Relaxed structures: Sc3AlO

One point defect at a time was put into Sc3AlO: Al-on-Sc antisite; B interstitial. The perfect cell has 40 atoms. Its lattice was held, and the atoms relaxed.

A neutral Al-on-Sc antisite in Sc3AlO (Pm-3m), 40-atom cell, relaxed in r2SCAN:
{"group": "P4/mmm", "cell": {"a": 8.742, "c": 8.742}, "sites": [["Al", "1a", 0, 0, 0], ["Al", "4j", 0.2501, 0.2501, 0], ["Al", "4k", 0.2494, 0.2494, 0.5], ["O", "2g", 0, 0, 0.2513], ["O", "2h", 0.5, 0.5, 0.2489], ["O", "4i", 0, 0.5, 0.2497], ["Sc", "1b", 0, 0, 0.5], ["Sc", "1c", 0.5, 0.5, 0], ["Sc", "1d", 0.5, 0.5, 0.5], ["Sc", "2e", 0, 0.5, 0.5], ["Sc", "2f", 0, 0.5, 0], ["Sc", "8s", 0, 0.2488, 0.2405], ["Sc", "8t", 0.2495, 0.5, 0.2473]]}

A neutral Al-on-Sc antisite in Sc3AlO (Pm-3m), 40-atom cell, relaxed in PBEsol:
{"group": "P4/mmm", "cell": {"a": 8.674, "c": 8.674}, "sites": [["Al", "1a", 0, 0, 0], ["Al", "4j", 0.2502, 0.2502, 0], ["Al", "4k", 0.2493, 0.2493, 0.5], ["O", "2g", 0, 0, 0.2496], ["O", "2h", 0.5, 0.5, 0.2489], ["O", "4i", 0, 0.5, 0.2497], ["Sc", "1b", 0, 0, 0.5], ["Sc", "1c", 0.5, 0.5, 0], ["Sc", "1d", 0.5, 0.5, 0.5], ["Sc", "2e", 0, 0.5, 0.5], ["Sc", "2f", 0, 0.5, 0], ["Sc", "8s", 0, 0.2491, 0.2422], ["Sc", "8t", 0.2496, 0.5, 0.2479]]}

A neutral B interstitial in Sc3AlO (Pm-3m), 40-atom cell, relaxed in r2SCAN:
{"group": "P4/mmm", "cell": {"a": 8.742, "c": 8.742}, "sites": [["Al", "2g", 0, 0, 0.2524], ["Al", "2h", 0.5, 0.5, 0.2492], ["Al", "4i", 0, 0.5, 0.2528], ["B", "1c", 0.5, 0.5, 0], ["O", "4j", 0.2468, 0.2468, 0], ["O", "4k", 0.2496, 0.2496, 0.5], ["Sc", "4l", 0, 0.2471, 0], ["Sc", "4m", 0, 0.2504, 0.5], ["Sc", "4n", 0.2438, 0.5, 0], ["Sc", "4o", 0.2519, 0.5, 0.5], ["Sc", "8r", 0.2487, 0.2487, 0.2512]]}

A neutral B interstitial in Sc3AlO (Pm-3m), 40-atom cell, relaxed in PBEsol:
{"group": "P4/mmm", "cell": {"a": 8.674, "c": 8.674}, "sites": [["Al", "2g", 0, 0, 0.2524], ["Al", "2h", 0.5, 0.5, 0.25], ["Al", "4i", 0, 0.5, 0.253], ["B", "1c", 0.5, 0.5, 0], ["O", "4j", 0.2471, 0.2471, 0], ["O", "4k", 0.2496, 0.2496, 0.5], ["Sc", "4l", 0, 0.2465, 0], ["Sc", "4m", 0, 0.25, 0.5], ["Sc", "4n", 0.2433, 0.5, 0], ["Sc", "4o", 0.2515, 0.5, 0.5], ["Sc", "8r", 0.2491, 0.2491, 0.251]]}
